Computed properties of Nb6RhAu (Pm-3)

This crystal was built from Nb6RuAu (Pm-3; itself a constructed crystal) by replacing Ru by Rh.

Method
Structure relaxed by r2SCAN in our DFT code. Relaxed separately: the hybrid HSE06 (our DFT code).

Computing times, on virtual CPUs of a shared AMD EPYC server
Method | k-points | One run
r2SCAN (our DFT code) | 7×7×7 | 25 s on 1 CPU
mBEEF (VASP) | 7×7×7 | not given
rSCAN (GPAW) | 7×7×7 | not given
HSE06 (our DFT code) | 6×6×6 | 38 s on 4 CPUs
HSE03 (our DFT code) | 6×6×6 | 38 s on 4 CPUs
One run is the wall time to compute the 8-atom cell from scratch, at fixed geometry with those k-points, plus any analysis of its bands, orbitals and charges, which differs between methods.

The resistivity is only the part that phonons cause in a perfect, ordered crystal, by the Boltzmann equation with harmonic phonons and no thermal expansion. In tests, half of 74 compounds measured 1.1 to 2 times r2SCAN's value, or 1.2 to 2.1 times PBEsol's, in part from their defects. A quarter measured more, carbides often several times as much, and a few about a third less than was computed. Spin-orbit coupling is left out, and can matter with Au: in tests with Ta, W, Re, Ir and Pt, leaving it out put the resistivity 4 to 36% low. With a mean free path under about 3 nm a real metal's resistivity begins to saturate. That is left out, and may be why PBEsol puts titanium's and vanadium's about 25% high. Vanadium's is 60% high in r2SCAN, which makes its coupling too strong. HSE06 tends to make a metal's bands too wide and its moments too large, so a GGA is often nearer to measurement.

Structure
data_Nb6RhAu
_symmetry_space_group_name_H-M 'Pm-3'
_symmetry_Int_Tables_number 200
_cell_length_a 5.181
_cell_length_b 5.181
_cell_length_c 5.181
_cell_angle_alpha 90
_cell_angle_beta 90
_cell_angle_gamma 90
loop_
_atom_site_label
_atom_site_fract_x
_atom_site_fract_y
_atom_site_fract_z
Nb1 0 0.5 0.2453
Rh1 0 0 0
Au1 0.5 0.5 0.5

Properties
Formation energy (eV/atom): r2SCAN gives −0.226, HSE06 gives −0.250
Volume per atom (Å³): r2SCAN gives 17.39, HSE06 gives 17.18
Resistivity from phonons at 300 K (mean over directions), in μΩ cm: r2SCAN gives 133.3
Bulk modulus (GPa): HSE06 gives 213

It has no band gap in r2SCAN, and the states at the Fermi level are mainly Nb d. It has none in HSE06 or HSE03 either.

Stability
At 0 K, r2SCAN finds no imaginary vibration in a supercell of 64 atoms.